Relaxed structures from a DFT study of these cases:
- interstitial H in RhSi (Pnma)
- a neutral Rh vacancy in RhSi (Pnma)
- H trapped at a vacancy of Rh in RhSi (Pnma)
- a neutral Si vacancy in RhSi (Pnma)
- H trapped at a vacancy of Si in RhSi (Pnma)
- H migration by the interstitial mechanism in RhSi (Pnma)

They can include metastable forms, forms that only their symmetry keeps from distorting, and reference structures, such as a clean host or a free molecule. Many lattices were held, and may come from another functional. Learned potentials proposed many of the starting structures, and made any amorphous part.

A supercell (1 H, 48 Rh and 48 Si atoms), relaxed in r2SCAN:
97
Lattice="0 9.2835 6.3852 0 -9.2835 6.3852 11.102 0 -6.3852" pbc="T T T"
Si 10.091 -0.773 -3.558
Si 10.089 2.315 -3.557
Si 6.574 0.772 -2.839
Rh 8.32 -3.86 -1.901
Rh 8.32 -0.773 -1.907
Rh 8.32 2.315 -1.901
Rh 11.094 -6.952 -1.295
Rh 11.095 -3.862 -1.296
Rh 5.541 -0.772 -1.301
Rh 11.099 -0.773 -1.296
Rh 5.542 2.311 -1.298
Rh 11.094 2.316 -1.296
Rh 11.095 5.406 -1.296
Si 9.349 -5.409 -0.365
Si 3.798 -2.319 -0.363
Si 9.351 -2.319 -0.37
Si 3.798 0.774 -0.363
Si 9.351 0.773 -0.37
Si 9.349 3.864 -0.365
Si 9.357 6.955 -0.37
Si 7.303 -0.773 0.339
Si 7.307 -3.885 0.358
Si 1.765 -0.773 0.362
Si 7.307 2.34 0.358
Si 7.312 5.422 0.357
Rh 5.564 -5.425 1.293
Rh 5.568 -2.333 1.294
Rh 0.018 0.771 1.289
Rh 5.568 0.788 1.294
Rh 5.564 3.881 1.293
Rh 8.343 -8.516 1.89
Rh 8.343 -5.434 1.894
Rh 2.794 -2.32 1.897
Rh 8.334 -2.341 1.893
Rh 2.794 0.774 1.896
Rh 8.334 0.796 1.894
Rh 2.788 3.872 1.896
Rh 8.342 3.889 1.893
Rh 8.343 6.971 1.89
H 7.884 -0.772 2.731
Si 4.533 -6.97 2.826
Si 4.527 -3.884 2.824
Si 10.09 -3.883 2.828
Si 4.55 -0.773 2.821
Si 10.171 -0.772 2.83
Si 4.527 2.338 2.824
Si 10.09 2.338 2.828
Si 4.533 5.425 2.826
Si 10.089 5.423 2.828
Si 6.575 -5.432 3.548
Si 6.574 3.886 3.548
Si 6.574 6.967 3.546
Si 1.022 -5.409 3.552
Si 6.534 -2.38 3.57
Si 1.029 -2.319 3.553
Si 1.029 0.773 3.552
Si 6.534 0.835 3.57
Si 1.022 3.863 3.552
Rh 2.768 -6.962 4.485
Rh 2.767 -3.874 4.484
Rh 8.317 -3.874 4.479
Rh 2.78 -0.773 4.482
Rh 8.332 -0.773 4.471
Rh 2.768 2.329 4.484
Rh 8.317 2.33 4.478
Rh 2.768 5.417 4.485
Rh 2.767 8.511 4.485
Rh 5.538 -3.905 5.098
Rh 5.564 -0.772 5.073
Rh 11.099 -0.772 5.087
Rh 5.538 2.359 5.098
Rh 5.543 5.428 5.087
Si 3.793 -5.421 6.025
Si 3.8 -2.322 6.013
Si 3.8 0.777 6.013
Si 9.356 0.784 6.015
Si 3.793 3.876 6.025
Si 1.761 -6.964 6.747
Si 1.761 -3.869 6.743
Si 1.764 -0.773 6.743
Si 7.312 -0.772 6.743
Si 1.761 2.324 6.743
Si 7.312 2.317 6.742
Si 1.761 5.418 6.747
Rh 0.015 -5.425 7.676
Rh 0.01 -2.333 7.679
Rh 5.565 -2.314 7.668
Rh 0.01 0.788 7.679
Rh 5.565 0.769 7.667
Rh 0.015 3.879 7.676
Rh 0.018 6.967 7.675
Rh 2.787 -2.32 8.279
Rh 2.788 0.775 8.278
Rh 2.788 3.866 8.281
Si 4.53 -0.772 9.208
Si 1.031 -2.336 9.944
Si 1.032 0.791 9.944

A supercell (1 H, 48 Rh and 48 Si atoms), relaxed in r2SCAN:
97
Lattice="0 9.2835 6.3852 0 -9.2835 6.3852 11.102 0 -6.3852" pbc="T T T"
Si 10.083 -0.774 -3.543
Si 10.08 2.303 -3.543
Si 6.567 0.771 -2.829
Rh 8.31 -3.877 -1.896
Rh 8.326 -0.773 -1.886
Rh 8.31 2.331 -1.897
Rh 11.087 -6.952 -1.293
Rh 11.09 -3.888 -1.295
Rh 5.545 -0.774 -1.293
Rh 5.537 2.318 -1.294
Rh 11.09 2.341 -1.295
Rh 11.087 5.404 -1.293
Si 9.341 -5.422 -0.355
Si 3.799 -2.315 -0.365
Si 9.334 -2.345 -0.37
Si 3.799 0.767 -0.365
Si 9.334 0.798 -0.37
Si 9.341 3.874 -0.355
Si 9.346 6.962 -0.36
Si 7.305 -3.879 0.365
Si 1.754 -0.774 0.353
Si 7.32 -0.774 0.374
Si 7.305 2.332 0.365
Si 7.301 5.425 0.364
Rh 5.562 -5.415 1.293
Rh 5.568 -2.319 1.294
H 11.047 -0.773 1.289
Rh 0.011 0.761 1.297
Rh 5.567 0.772 1.293
Rh 5.562 3.868 1.293
Rh 8.336 -8.517 1.905
Rh 8.332 -5.436 1.903
Rh 2.789 -2.313 1.898
Rh 8.344 -2.338 1.901
Rh 2.788 0.765 1.897
Rh 8.344 0.791 1.9
Rh 2.792 3.844 1.896
Rh 8.332 3.89 1.903
Rh 8.336 6.971 1.906
Si 4.532 -6.96 2.827
Si 4.537 -3.863 2.828
Si 10.067 -3.923 2.85
Si 4.538 -0.774 2.828
Si 10.049 -0.774 2.837
Si 4.537 2.316 2.828
Si 10.067 2.376 2.849
Si 4.532 5.413 2.827
Si 10.08 5.434 2.842
Si 1.026 -5.413 3.551
Si 6.563 -5.416 3.554
Si 1.026 -2.323 3.569
Si 6.57 -2.321 3.555
Si 1.025 0.776 3.57
Si 6.57 0.774 3.554
Si 1.026 3.865 3.55
Si 6.563 3.869 3.554
Si 6.567 6.965 3.556
Rh 2.763 -6.972 4.48
Rh 2.768 -3.877 4.483
Rh 8.308 -3.867 4.493
Rh 2.769 -0.773 4.481
Rh 8.308 -0.773 4.498
Rh 2.768 2.331 4.482
Rh 8.308 2.32 4.492
Rh 2.764 5.425 4.48
Rh 2.76 8.509 4.478
Rh 5.538 -3.869 5.09
Rh 0 -0.774 5.121
Rh 5.537 -0.773 5.09
Rh 11.091 -0.774 5.066
Rh 5.538 2.322 5.09
Rh 5.538 5.418 5.091
Si 3.8 -5.428 6.017
Si 3.798 -2.333 6.015
Si 3.798 0.787 6.015
Si 9.345 0.775 6.025
Si 3.8 3.881 6.017
Si 1.758 -6.978 6.741
Si 1.772 -3.91 6.736
Si 1.818 -0.773 6.737
Si 7.301 2.312 6.749
Si 1.772 2.363 6.736
Si 1.759 5.431 6.741
Si 7.302 -0.773 6.75
Rh 0.011 -5.464 7.684
Rh 0.008 -2.466 7.672
Rh 5.557 -2.319 7.679
Rh 5.557 0.773 7.679
Rh 0.008 0.921 7.672
Rh 0.012 3.918 7.684
Rh 0.012 6.974 7.682
Rh 2.774 -2.342 8.271
Rh 2.775 0.795 8.272
Rh 2.792 3.893 8.281
Si 4.52 -0.773 9.209
Si 1.012 -2.338 9.937
Si 1.012 0.791 9.937

A supercell (1 H, 48 Rh and 48 Si atoms), relaxed in r2SCAN:
97
Lattice="0 9.2835 6.3852 0 -9.2835 6.3852 11.102 0 -6.3852" pbc="T T T"
Si 10.091 -0.774 -3.563
Si 10.086 2.319 -3.558
Si 6.571 0.774 -2.84
Rh 8.315 -3.87 -1.905
Rh 8.319 -0.765 -1.919
Rh 8.319 2.322 -1.904
Rh 11.09 -6.96 -1.294
Rh 11.09 -3.867 -1.294
Rh 5.543 -0.772 -1.291
Rh 11.091 -0.776 -1.295
Rh 5.538 2.304 -1.297
Rh 11.093 2.325 -1.295
Rh 11.087 5.413 -1.294
Si 9.349 -5.416 -0.366
Si 3.784 -2.322 -0.367
Si 9.345 -2.321 -0.382
Si 3.792 0.771 -0.358
Si 9.362 0.787 -0.373
Si 9.35 3.864 -0.36
Si 9.344 6.964 -0.373
Si 7.341 -0.705 0.305
Si 7.314 -3.893 0.351
Si 1.756 -0.774 0.366
Si 7.306 2.338 0.358
Si 7.308 5.412 0.366
Rh 5.561 -5.424 1.298
Rh 5.546 -2.34 1.299
Rh 11.094 -2.32 1.297
Rh 0.012 0.774 1.293
Rh 5.561 0.8 1.294
Rh 5.559 3.876 1.3
Rh 8.339 -8.511 1.892
Rh 8.339 -5.424 1.893
Rh 2.788 -2.322 1.902
Rh 8.329 -2.313 1.885
Rh 2.785 0.776 1.9
Rh 8.341 0.8 1.891
Rh 2.782 3.873 1.9
Rh 8.339 3.877 1.896
Rh 8.335 6.965 1.89
H 6.82 -1.538 2.124
Si 4.526 -6.971 2.829
Si 4.528 -3.884 2.839
Si 10.09 -3.88 2.829
Si 4.519 -0.754 2.833
Si 10.094 -0.755 2.831
Si 4.527 2.333 2.832
Si 10.086 2.329 2.831
Si 4.526 5.422 2.829
Si 10.086 5.419 2.828
Si 6.571 -5.442 3.544
Si 1.018 -5.415 3.556
Si 1.022 -2.322 3.556
Si 1.018 0.776 3.556
Si 6.566 0.805 3.555
Si 1.017 3.869 3.553
Si 6.568 3.876 3.551
Si 6.569 6.963 3.55
Si 6.564 -2.36 3.717
Rh 2.762 -6.972 4.487
Rh 2.764 -3.877 4.49
Rh 8.315 -3.885 4.477
Rh 2.764 -0.767 4.49
Rh 8.318 -0.755 4.484
Rh 2.762 2.331 4.486
Rh 8.315 2.329 4.482
Rh 2.761 5.418 4.485
Rh 2.765 8.511 4.487
Rh 5.531 -3.943 5.109
Rh 11.091 -0.77 5.091
Rh 5.54 -0.73 5.093
Rh 5.536 2.345 5.093
Rh 5.538 5.421 5.094
Si 3.779 -5.434 6.033
Si 3.792 -2.321 6.012
Si 3.786 0.787 6.025
Si 9.348 0.782 6.022
Si 3.791 3.874 6.026
Si 1.753 -6.963 6.75
Si 1.753 -3.866 6.748
Si 1.754 -0.772 6.747
Si 7.308 -0.767 6.747
Si 1.756 2.325 6.748
Si 7.307 2.317 6.744
Si 1.755 5.416 6.749
Rh 0.01 -5.417 7.677
Rh 5.558 -2.318 7.668
Rh 0.012 0.783 7.677
Rh 5.56 0.772 7.678
Rh 0.012 3.872 7.68
Rh 0.011 6.961 7.675
Rh 2.777 -2.319 8.282
Rh 2.784 0.773 8.284
Rh 2.786 3.867 8.286
Si 4.526 -0.775 9.21
Si 1.012 -2.32 9.942
Si 1.019 0.777 9.941

A supercell (1 H, 47 Rh and 48 Si atoms), relaxed in r2SCAN:
96
Lattice="0 9.2835 6.3852 0 -9.2835 6.3852 11.102 0 -6.3852" pbc="T T T"
Si 10.066 -0.772 -3.594
Si 10.066 2.318 -3.594
Si 6.582 0.773 -2.821
Rh 8.315 -3.894 -1.9
Rh 8.318 -0.797 -1.9
Rh 8.318 2.343 -1.9
Rh 11.089 -6.977 -1.256
Rh 11.091 -3.897 -1.301
Rh 5.533 -0.765 -1.285
Rh 11.093 -0.841 -1.324
Rh 5.533 2.312 -1.285
Rh 11.092 2.386 -1.323
Rh 11.091 5.444 -1.301
Si 9.349 -5.443 -0.358
Si 3.795 -2.316 -0.361
Si 9.334 -2.349 -0.36
Si 3.756 0.773 -0.373
Si 9.332 0.773 -0.388
Si 9.334 3.895 -0.36
Si 9.349 6.989 -0.358
Si 7.308 -3.875 0.365
Si 1.74 -0.825 0.361
Si 7.3 -0.777 0.36
Si 7.3 2.323 0.36
Si 7.308 5.421 0.365
Rh 5.569 -5.429 1.299
Rh 5.56 -2.332 1.292
Rh 5.499 0.774 1.304
Rh 5.56 3.879 1.292
Rh 8.431 -8.51 1.931
Rh 8.339 -5.418 1.895
Rh 2.787 -2.346 1.9
Rh 8.332 -2.314 1.897
Rh 2.657 0.773 1.876
Rh 8.314 0.773 1.891
Rh 2.786 3.893 1.9
Rh 8.332 3.86 1.898
Rh 8.339 6.964 1.896
H 0.99 0.772 2.072
Si 4.539 -6.97 2.832
Si 4.538 -3.88 2.831
Si 10.077 -3.846 2.828
Si 4.539 -0.799 2.825
Si 10.072 -0.758 2.825
Si 4.539 2.346 2.825
Si 10.073 2.304 2.824
Si 4.538 5.426 2.831
Si 10.077 5.393 2.828
Si 1.024 -5.428 3.544
Si 1.021 -2.352 3.534
Si 1.02 3.898 3.534
Si 6.572 -5.417 3.561
Si 6.572 -2.318 3.559
Si 6.556 0.773 3.554
Si 6.572 3.864 3.559
Si 6.572 6.963 3.561
Si 1.092 0.773 3.788
Rh 2.759 -6.958 4.471
Rh 2.768 -3.887 4.485
Rh 8.316 -3.843 4.485
Rh 2.781 -0.81 4.476
Rh 8.318 -0.749 4.487
Rh 8.318 2.296 4.487
Rh 2.781 2.356 4.475
Rh 2.768 5.433 4.484
Rh 2.759 8.504 4.473
Rh 5.543 -3.871 5.093
Rh 5.545 -0.774 5.097
Rh 11.088 -0.76 5.13
Rh 5.545 2.32 5.096
Rh 5.543 5.417 5.094
Si 3.794 -5.422 6.024
Si 3.807 -2.338 6.028
Si 3.804 0.773 6.011
Si 3.807 3.885 6.028
Si 9.411 0.773 6.077
Si 1.74 -6.912 6.745
Si 1.758 -3.851 6.742
Si 1.756 -0.778 6.742
Si 1.756 2.324 6.742
Si 1.759 5.398 6.742
Si 7.324 -0.762 6.752
Si 7.324 2.308 6.751
Rh 0.002 0.773 7.647
Rh 0.011 -5.387 7.685
Rh 0.008 -2.302 7.674
Rh 5.569 -2.309 7.684
Rh 5.591 0.773 7.677
Rh 0.008 3.849 7.674
Rh 0.011 6.934 7.684
Rh 2.791 -2.309 8.277
Rh 2.788 0.773 8.274
Rh 2.791 3.855 8.277
Si 4.54 -0.767 9.217
Si 1.024 -2.308 9.93
Si 1.012 0.773 9.938

A supercell (1 H, 47 Rh and 48 Si atoms), relaxed in r2SCAN:
96
Lattice="0 9.2835 6.3852 0 -9.2835 6.3852 11.102 0 -6.3852" pbc="T T T"
H 11.022 -0.7 -5.84
Si 10.07 -0.717 -3.576
Si 10.091 2.266 -3.619
Si 6.568 0.776 -2.826
Rh 8.315 -3.871 -1.901
Rh 8.311 -0.785 -1.904
Rh 8.32 2.319 -1.914
Rh 11.08 -6.963 -1.251
Rh 11.091 -3.866 -1.301
Rh 5.529 -0.768 -1.289
Rh 11.093 -0.777 -1.31
Rh 5.535 2.326 -1.291
Rh 11.097 2.297 -1.326
Rh 11.089 5.411 -1.292
Si 9.347 -5.419 -0.357
Si 3.794 -2.328 -0.37
Si 9.347 -2.326 -0.361
Si 3.788 0.808 -0.36
Si 9.339 0.77 -0.372
Si 9.35 3.858 -0.372
Si 9.315 6.931 -0.386
Si 7.305 -3.866 0.365
Si 1.827 -0.752 0.378
Si 7.301 -0.774 0.36
Si 7.307 2.318 0.353
Si 7.302 5.408 0.361
Rh 5.56 -5.423 1.294
Rh 5.554 -2.325 1.294
Rh 5.553 0.778 1.293
Rh 5.557 3.871 1.293
Rh 11.098 6.955 1.295
Rh 8.401 -8.504 1.911
Rh 8.339 -5.414 1.887
Rh 2.774 -2.327 1.896
Rh 8.333 -2.312 1.9
Rh 2.739 0.789 1.898
Rh 8.336 0.77 1.896
Rh 2.78 3.873 1.904
Rh 8.333 3.861 1.889
Rh 8.339 6.965 1.885
Si 4.53 -6.965 2.833
Si 4.531 -3.875 2.829
Si 10.083 -3.854 2.835
Si 4.543 -0.777 2.829
Si 10.081 -0.759 2.838
Si 4.537 2.33 2.831
Si 10.077 2.315 2.827
Si 4.529 5.42 2.826
Si 10.074 5.4 2.826
Si 6.57 -5.421 3.548
Si 1.041 0.761 3.543
Si 1.014 3.861 3.549
Si 1.022 -5.415 3.551
Si 1.021 -2.318 3.552
Si 6.573 -2.322 3.561
Si 6.569 0.777 3.553
Si 6.567 3.872 3.55
Si 6.57 6.965 3.555
Rh 2.755 -6.947 4.483
Rh 2.762 -3.875 4.486
Rh 8.312 -3.888 4.472
Rh 2.775 -0.781 4.481
Rh 8.333 -0.751 4.497
Rh 2.77 2.312 4.481
Rh 8.311 2.336 4.475
Rh 2.761 5.416 4.486
Rh 2.753 8.526 4.491
Rh 5.537 -3.877 5.091
Rh 5.553 -0.772 5.094
Rh 5.542 2.322 5.093
Rh 5.539 5.416 5.09
Rh 11.091 -0.703 5.164
Si 3.776 -5.422 6.036
Si 3.801 -2.325 6.024
Si 3.803 0.771 6.021
Si 9.355 0.826 6.048
Si 3.794 3.864 6.018
Si 1.755 -0.77 6.742
Si 7.326 -0.764 6.75
Si 1.753 2.313 6.735
Si 7.308 2.327 6.748
Si 1.763 5.4 6.746
Si 1.691 -6.976 6.796
Si 1.757 -3.858 6.753
Rh 0.006 -5.386 7.687
Rh 0.008 -2.3 7.688
Rh 5.564 -2.312 7.681
Rh 0.01 0.772 7.676
Rh 5.58 0.774 7.677
Rh 0.008 3.857 7.674
Rh 2.784 -2.307 8.288
Rh 2.788 0.771 8.283
Rh 2.785 3.855 8.278
Si 4.533 -0.769 9.219
Si 1.02 0.798 9.942
Si 1.02 -2.308 9.96

A supercell (1 H, 47 Rh and 48 Si atoms), relaxed in r2SCAN:
96
Lattice="0 9.2835 6.3852 0 -9.2835 6.3852 11.102 0 -6.3852" pbc="T T T"
Si 10.068 -0.733 -3.619
Si 10.062 2.285 -3.62
Si 6.554 0.773 -2.83
Rh 8.318 -3.877 -1.903
Rh 8.311 -0.779 -1.912
Rh 8.31 2.326 -1.911
Rh 11.091 -3.883 -1.297
Rh 5.535 -0.777 -1.295
Rh 11.1 -0.777 -1.318
Rh 5.534 2.325 -1.295
Rh 11.1 2.319 -1.326
Rh 11.091 5.427 -1.296
Rh 11.083 -6.98 -1.241
Si 9.346 -5.436 -0.36
Si 3.782 -2.3 -0.352
Si 9.353 -2.319 -0.375
Si 9.352 0.772 -0.38
Si 9.353 3.866 -0.375
Si 9.346 6.983 -0.36
Si 3.791 0.774 -0.345
Si 7.317 -0.772 0.348
Si 7.317 2.32 0.348
Si 7.309 -3.866 0.356
Si 1.71 -0.734 0.409
Si 7.31 5.415 0.357
Rh 5.562 -5.418 1.293
Rh 5.565 -2.321 1.292
Rh 5.599 0.774 1.28
Rh 5.565 3.869 1.292
Rh 8.35 -8.507 1.915
Rh 8.335 -5.414 1.889
Rh 2.786 -2.304 1.903
Rh 8.34 -2.315 1.89
Rh 2.817 0.775 1.903
Rh 8.356 0.774 1.892
Rh 2.786 3.852 1.902
Rh 8.341 3.863 1.89
Rh 8.336 6.963 1.889
H 0.039 0.746 2.376
Si 4.524 -6.967 2.831
Si 4.529 -3.866 2.827
Si 10.084 -3.856 2.827
Si 4.555 -0.772 2.828
Si 10.079 -0.758 2.835
Si 4.555 2.319 2.828
Si 10.079 2.304 2.835
Si 4.53 5.414 2.828
Si 10.084 5.402 2.826
Si 1.013 -2.32 3.546
Si 6.58 0.773 3.546
Si 1.014 3.867 3.546
Si 1.027 -5.43 3.556
Si 6.57 -5.415 3.55
Si 6.577 -2.32 3.556
Si 1.105 0.769 3.604
Si 6.578 3.867 3.556
Si 6.571 6.963 3.55
Rh 2.754 -6.972 4.487
Rh 2.762 -3.891 4.488
Rh 8.317 -3.859 4.482
Rh 2.786 -0.807 4.483
Rh 8.319 -0.755 4.486
Rh 8.319 2.302 4.486
Rh 2.786 2.351 4.483
Rh 2.761 5.437 4.488
Rh 2.754 8.519 4.488
Rh 5.538 -3.875 5.089
Rh 5.545 -0.776 5.089
Rh 11.083 -0.756 5.145
Rh 5.545 2.324 5.088
Rh 5.538 5.422 5.089
Si 3.782 -5.436 6.033
Si 3.799 -2.338 6.026
Si 3.793 0.773 6.01
Si 3.799 3.884 6.025
Si 9.393 0.774 6.083
Si 1.759 -0.774 6.734
Si 7.307 -0.761 6.748
Si 1.758 2.32 6.732
Si 7.306 2.31 6.748
Si 1.709 -7.003 6.794
Si 1.758 -3.873 6.753
Si 1.758 5.42 6.753
Rh 0.008 -5.412 7.685
Rh 0.013 -2.301 7.683
Rh 5.563 -2.318 7.679
Rh 0.017 0.774 7.672
Rh 5.547 0.773 7.673
Rh 0.013 3.845 7.681
Rh 0.009 6.958 7.685
Rh 2.787 -2.32 8.281
Rh 2.778 0.773 8.276
Rh 2.787 3.866 8.28
Si 4.524 -0.77 9.217
Si 1.026 -2.308 9.943
Si 1.014 0.773 9.947

A supercell (1 H, 48 Rh and 47 Si atoms), relaxed in r2SCAN:
96
Lattice="0 9.2835 6.3852 0 -9.2835 6.3852 11.102 0 -6.3852" pbc="T T T"
Si 10.088 -0.725 -3.555
Si 10.119 2.421 -3.501
Si 6.57 0.775 -2.835
Rh 8.321 -3.855 -1.906
Rh 8.315 -0.759 -1.897
Rh 8.288 2.328 -1.901
Rh 11.089 -7.022 -1.317
Rh 11.089 -3.811 -1.317
Rh 5.537 -0.778 -1.295
Rh 11.087 -0.754 -1.296
Rh 5.527 2.315 -1.295
Rh 11.033 2.342 -1.252
Rh 11.033 5.394 -1.252
Si 9.36 -5.416 -0.393
Si 3.793 -2.333 -0.363
Si 9.351 -2.315 -0.356
Si 3.791 0.77 -0.361
Si 9.364 0.796 -0.367
Si 9.345 3.867 -0.353
Si 9.363 6.939 -0.367
Si 7.309 -3.874 0.35
Si 1.757 -0.752 0.367
Si 7.312 -0.785 0.366
Si 7.306 2.317 0.364
Si 7.306 5.417 0.365
Rh 11.088 -5.416 1.218
Rh 5.556 -5.416 1.291
Rh 5.567 -2.326 1.292
Rh 5.566 0.772 1.296
Rh 0.02 0.862 1.311
Rh 5.589 3.867 1.289
Rh 8.351 -8.48 1.899
Rh 8.33 -5.416 1.886
Rh 8.35 -2.351 1.901
Rh 2.788 -2.316 1.894
Rh 2.786 0.798 1.901
Rh 8.345 0.76 1.891
Rh 2.817 3.866 1.9
Rh 8.351 3.866 1.901
Rh 8.345 6.976 1.892
Si 4.521 -6.963 2.829
Si 4.52 -3.869 2.83
Si 4.524 -0.772 2.829
Si 10.087 -0.824 2.831
Si 4.527 2.322 2.836
Si 10.094 2.304 2.816
Si 4.527 5.412 2.835
Si 10.093 5.43 2.817
Si 10.118 -3.969 2.884
Si 6.556 -5.416 3.548
Si 1.028 -2.29 3.544
H 2.106 3.868 3.545
Si 6.582 3.867 3.548
Si 1.003 -5.416 3.568
Si 6.57 -2.324 3.551
Si 6.575 0.772 3.553
Si 1.015 0.866 3.57
Si 6.576 6.963 3.553
Rh 2.756 -6.973 4.49
Rh 2.756 -3.861 4.491
Rh 8.288 -3.877 4.486
Rh 2.757 -0.764 4.489
Rh 8.314 -0.79 4.488
Rh 2.751 2.296 4.506
Rh 8.321 2.306 4.479
Rh 2.752 5.441 4.507
Rh 2.756 8.498 4.488
Rh 5.527 -3.864 5.091
Rh 5.537 -0.771 5.091
Rh 11.086 -0.794 5.09
Rh 5.547 2.33 5.085
Rh 5.548 5.404 5.085
Si 3.798 -5.417 6.027
Si 3.792 -2.319 6.025
Si 3.792 0.785 6.022
Si 9.351 0.767 6.029
Si 3.78 3.868 6.017
Si 1.755 -6.932 6.743
Si 1.755 -3.901 6.744
Si 1.742 2.334 6.74
Si 7.309 2.325 6.735
Si 1.741 5.401 6.74
Si 1.757 -0.797 6.752
Si 7.312 -0.764 6.751
Rh 0.02 -2.41 7.696
Rh 5.567 -2.322 7.682
Rh 0.018 0.715 7.692
Rh 5.567 0.777 7.677
Rh 0.014 3.868 7.684
Rh 0.017 7.019 7.693
Rh 2.787 -2.347 8.287
Rh 2.789 0.767 8.278
Rh 2.781 3.868 8.294
Si 4.524 -0.778 9.214
Si 1.029 0.741 9.929
Si 1.014 -2.415 9.955

A supercell (1 H, 48 Rh and 47 Si atoms), relaxed in r2SCAN:
96
Lattice="0 9.2835 6.3852 0 -9.2835 6.3852 11.102 0 -6.3852" pbc="T T T"
Si 10.088 -0.735 -3.551
Si 10.118 2.396 -3.505
Si 6.57 0.777 -2.834
Rh 8.324 -3.858 -1.905
Rh 8.314 -0.758 -1.896
Rh 8.286 2.329 -1.901
Rh 11.092 -6.999 -1.312
Rh 11.092 -3.834 -1.311
Rh 5.538 -0.776 -1.293
Rh 11.087 -0.758 -1.299
Rh 5.527 2.32 -1.294
Rh 11.033 2.345 -1.251
Rh 11.033 5.391 -1.251
Si 9.352 -5.416 -0.384
Si 3.805 -2.325 -0.359
Si 9.351 -2.316 -0.359
Si 3.795 0.769 -0.359
Si 9.366 0.797 -0.368
Si 9.345 3.867 -0.356
Si 9.365 6.938 -0.367
Si 7.311 -3.874 0.353
Si 1.753 -0.76 0.365
Si 7.314 -0.781 0.366
Si 7.301 2.32 0.364
Si 7.301 5.415 0.365
Rh 5.554 -5.416 1.285
Rh 5.571 -2.323 1.294
Rh 0.019 0.828 1.3
Rh 5.566 0.777 1.298
Rh 5.561 3.868 1.303
Rh 8.351 -8.486 1.9
Rh 8.333 -5.415 1.894
Rh 2.79 -2.323 1.893
Rh 8.351 -2.347 1.901
Rh 2.79 0.79 1.907
Rh 8.345 0.764 1.893
Rh 2.791 3.867 1.893
Rh 8.341 3.867 1.898
Rh 8.345 6.971 1.894
H 1.213 3.867 2.575
Si 4.523 -6.96 2.826
Si 4.523 -3.872 2.826
Si 4.526 -0.774 2.83
Si 10.088 -0.814 2.834
Si 4.516 2.324 2.846
Si 10.091 2.308 2.82
Si 4.516 5.411 2.846
Si 10.091 5.426 2.82
Si 10.118 -3.944 2.881
Si 6.556 -5.416 3.544
Si 1.025 -2.3 3.548
Si 1.007 -5.416 3.557
Si 6.57 -2.325 3.551
Si 6.575 0.775 3.554
Si 1.01 0.865 3.567
Si 6.579 3.867 3.553
Si 6.576 6.96 3.555
Rh 2.76 -6.971 4.488
Rh 2.76 -3.861 4.489
Rh 8.286 -3.877 4.486
Rh 2.756 -0.772 4.49
Rh 8.313 -0.79 4.489
Rh 2.764 2.245 4.522
Rh 8.324 2.309 4.48
Rh 2.764 5.49 4.522
Rh 2.756 8.505 4.49
Rh 5.527 -3.868 5.092
Rh 5.537 -0.772 5.092
Rh 11.087 -0.791 5.086
Rh 5.552 2.327 5.089
Rh 5.553 5.407 5.088
Si 3.798 -5.416 6.026
Si 3.795 -2.318 6.027
Si 3.804 0.776 6.026
Si 9.351 0.767 6.026
Si 3.767 3.867 5.985
Si 1.758 -6.96 6.733
Si 1.758 -3.872 6.733
Si 1.742 2.342 6.73
Si 7.311 2.326 6.739
Si 1.742 5.393 6.73
Si 1.753 -0.79 6.751
Si 7.314 -0.767 6.752
Rh 0.005 -5.416 7.633
Rh 0.018 -2.377 7.686
Rh 5.567 -2.326 7.684
Rh 0.017 0.726 7.691
Rh 5.571 0.774 7.679
Rh 0.01 3.868 7.681
Rh 0.017 7.008 7.692
Rh 2.79 -2.339 8.293
Rh 2.79 0.774 8.277
Rh 2.781 3.868 8.287
Si 4.526 -0.775 9.215
Si 1.025 0.751 9.932
Si 1.01 -2.414 9.952
